Relaxed structures from a DFT study of a Si dangling bond (backed by two Si and one O) near the interface of Al2O3 on Si(001)

They can include metastable forms and reference structures, such as a clean host or a free molecule. Learned potentials proposed many of the starting structures, and made any amorphous part.

A reaction's end (Al54H4O93Si104), relaxed in HSE06:
255
Lattice="10.8885 0 0 0 10.8885 0 0.0498 0.3116 31.9149" pbc="T T T"
O 1.423 4.222 0.093
O 4.016 7.088 0.135
Si 0.22 5.286 0.548
Si 5.095 5.921 0.539
Si 5.998 10.421 0.509
Si 8.368 2.579 0.554
Si 10.692 0.456 0.684
Si 2.542 3.177 0.73
Si 3.023 8.245 0.738
Si 7.728 8.762 0.671
Si 6.862 1.335 1.846
Si 1.369 6.952 1.83
Si 9.546 4.165 1.895
Si 6.788 6.972 1.859
Si 9.491 9.705 1.894
Si 1.415 1.547 1.994
Si 4.101 4.335 1.991
Si 4.299 9.675 2.011
Si 5.511 2.835 3.161
Si 8.19 5.591 3.181
Si 0.025 8.316 3.187
Si 2.834 0.151 3.253
Si 10.881 2.859 3.343
Si 2.704 5.654 3.324
Si 8.202 0.14 3.357
Si 5.532 8.27 3.387
Si 4.151 1.537 4.611
Si 6.846 4.213 4.559
Si 9.549 6.959 4.574
Si 1.41 9.67 4.568
Si 9.554 1.502 4.7
Si 1.378 4.247 4.657
Si 4.1 6.956 4.686
Si 6.877 9.644 4.715
Si 0.065 0.127 5.976
Si 5.486 0.159 5.999
Si 2.766 2.875 5.978
Si 8.185 2.891 5.994
Si 0.016 5.615 5.983
Si 5.486 5.56 5.962
Si 2.744 8.333 5.992
Si 8.24 8.286 6.025
Si 1.409 1.5 7.343
Si 4.129 4.225 7.337
Si 9.555 4.246 7.349
Si 6.845 6.921 7.347
Si 4.111 9.68 7.35
Si 6.845 1.519 7.366
Si 1.397 6.964 7.351
Si 9.603 9.669 7.353
Si 2.754 0.137 8.712
Si 8.232 0.147 8.702
Si 0.029 2.863 8.694
Si 5.476 2.882 8.709
Si 2.775 5.59 8.691
Si 8.21 5.59 8.724
Si 0.06 8.327 8.717
Si 5.482 8.305 8.694
Si 4.12 1.501 10.039
Si 1.397 4.232 10.039
Si 6.861 9.668 10.048
Si 9.568 1.507 10.097
Si 6.85 4.226 10.076
Si 4.138 6.936 10.074
Si 9.577 6.983 10.055
Si 1.398 9.676 10.101
Si 5.516 0.177 11.381
Si 2.737 2.835 11.377
Si 0.047 5.619 11.386
Si 5.537 5.607 11.448
Si 2.768 8.294 11.425
Si 8.219 8.319 11.431
Si 0.03 0.138 11.48
Si 8.179 2.859 11.452
Si 4.164 4.148 12.678
Si 9.537 4.299 12.722
Si 4.183 9.674 12.692
Si 1.404 1.515 12.818
Si 6.826 1.488 12.848
Si 1.399 6.94 12.796
Si 6.933 6.951 12.847
Si 9.518 9.682 12.853
Si 2.835 5.495 13.993
Si 10.847 2.952 14.054
Si 5.576 8.421 14.088
Si 2.86 10.991 14.074
Si 5.449 2.874 14.181
Si 10.864 8.262 14.167
Si 8.152 0.158 14.275
Si 8.243 5.548 14.257
Si 4.46 6.704 15.153
Si 1.329 9.768 15.349
Si 1.448 4.2 15.366
Si 9.442 1.727 15.508
H 3.275 7.769 15.536
Si 4.092 1.478 15.561
Si 6.706 4.288 15.584
Si 9.582 6.938 15.682
Si 6.785 9.688 15.72
Si 0.393 0.694 16.411
Si 2.151 2.296 16.57
Si 2.451 8.324 16.746
Si 0.499 5.803 16.755
Si 7.88 2.785 17.028
Si 5.611 5.873 16.977
Si 7.994 8.116 17.037
Si 5.595 0.436 17.087
O 1.547 7.037 17.143
O 6.905 6.926 17.304
O 6.955 1.391 17.502
H 0.118 0.332 17.829
O 3.588 8.707 17.78
O 2.19 2.347 18.233
O 0.457 5.045 18.206
O 8.561 8.786 18.388
O 8.247 3.357 18.468
O 5.196 0.364 18.721
O 1.485 10.014 19.237
Al 1.614 0.842 19.282
Al 1.076 3.618 19.252
Al 7.032 0.89 19.398
Al 3.76 8.242 19.446
O 8.787 0.613 19.608
O 2.509 4.658 19.61
O 5.453 7.621 19.594
O 0.352 2.044 19.686
O 5.446 4.674 19.842
Al 1.173 6.034 19.762
O 7.93 5.616 19.866
Al 8.657 9.645 19.933
Al 6.265 6.149 20.009
O 2.257 7.471 19.973
Al 7.607 3.779 20.141
O 10.707 7.195 20.104
O 6.579 2.281 20.321
Al 0.863 8.776 20.349
O 6.913 10.165 20.309
Al 4.459 11.084 20.41
O 2.901 1.022 20.499
Al 9.833 1.606 20.63
Al 3.923 4.411 20.573
O 0.287 4.662 20.574
Al 9.126 6.635 20.703
O 4.295 9.388 20.684
O 10.184 9.625 20.803
Al 6.045 8.705 20.971
O 8.091 8.114 21.084
O 9.064 3.133 21.153
O 4.141 3.015 21.623
O 6.117 6.619 21.769
O 5.229 0.72 21.926
O 10.617 0.925 22.04
O 3.426 5.483 22.002
Al 2.829 1.88 22.052
Al 5.858 2.488 22.065
O 6.935 4.049 22.056
Al 10.437 4.438 22.139
O 1.39 9.197 22.101
O 9.095 5.694 22.231
O 1.551 3.094 22.384
Al 10.656 10.029 22.515
Al 4.67 6.462 22.742
O 6.228 9.133 22.736
O 7.37 1.664 22.909
Al 8.22 8.441 22.888
Al 6.675 10.924 22.909
Al 8.332 3.114 22.959
Al 2.188 4.63 22.969
O 0.735 5.594 23.044
Al 7.236 5.571 23.09
O 10.009 8.297 23.177
O 2.182 0.864 23.318
O 3.994 7.958 23.253
O 8.36 10.212 23.251
O 10.081 3.164 23.425
Al 2.438 8.758 23.402
Al 0.446 1.807 23.494
Al 10.918 6.98 23.938
O 5.299 2.727 23.966
O 5.501 5.564 23.975
O 7.664 7.144 23.952
O 10.762 10.809 24.24
O 7.974 4.347 24.299
Al 4.991 9.168 24.274
O 3 4.145 24.439
O 5.736 10.819 24.494
O 1.478 7.829 24.565
Al 4.766 4.203 24.701
O 3.205 9.737 24.724
Al 9.148 10.472 24.834
Al 2.149 0.431 25.075
Al 5.09 1.417 25.085
O 1.06 2.052 25.276
O 10.281 6.14 25.35
Al 8.89 5.058 25.585
Al 7.411 7.675 25.642
O 5.722 8.285 25.642
O 3.457 1.559 25.671
O 8.569 9.035 25.691
Al 2.348 3.134 25.84
O 8.552 0.585 26.186
Al 2.02 8.437 26.185
O 7.746 6.097 26.437
O 1.454 10.22 26.44
O 4.523 4.341 26.478
O 5.886 2.002 26.565
O 1.869 4.878 26.607
O 9.884 4.218 26.807
O 3.486 7.43 26.751
Al 0.293 5.743 26.916
Al 3.428 5.699 27.058
Al 7.365 1.36 27.185
O 0.816 7.517 27.171
Al 8.242 9.754 27.349
Al 5.208 8.11 27.417
O 2.785 2.868 27.71
Al 4.755 2.864 27.684
O 7.265 8.285 27.664
Al 0.43 10.857 27.751
O 9.951 9.725 27.938
Al 9.685 2.979 27.994
O 7.976 2.643 28.174
Al 7.636 6.587 28.162
O 7.07 10.88 28.225
O 10.634 1.522 28.329
O 5.676 6.54 28.258
O 4.71 9.42 28.384
O 9.451 6.893 28.533
Al 10.656 8.137 28.466
O 0.52 5.234 28.679
O 4.457 1.353 28.791
Al 1.923 4.2 28.781
O 3.345 5.27 28.83
Al 2.729 1.549 28.948
O 1.817 10.954 28.942
O 5.629 3.779 28.958
Al 5.474 10.745 29.133
O 7.981 5.226 29.286
Al 5.022 5.4 29.416
Al 7.313 3.637 29.532
Al 9.831 5.414 29.62
O 9.913 3.513 29.68
O 1.665 2.721 29.85
O 0.57 8.615 29.861
Al 10.882 2.09 30.168
Al 1.41 9.957 30.383
O 5.714 10.899 30.853
O 0.415 0.458 31.04
O 5.519 5.573 31.038
O 7.546 3.171 31.16
O 10.3 6.004 31.177
H 8.2 8.692 31.206
O 2.598 9.605 31.53
H 3.379 2.846 31.558
O 9.791 1.998 31.893
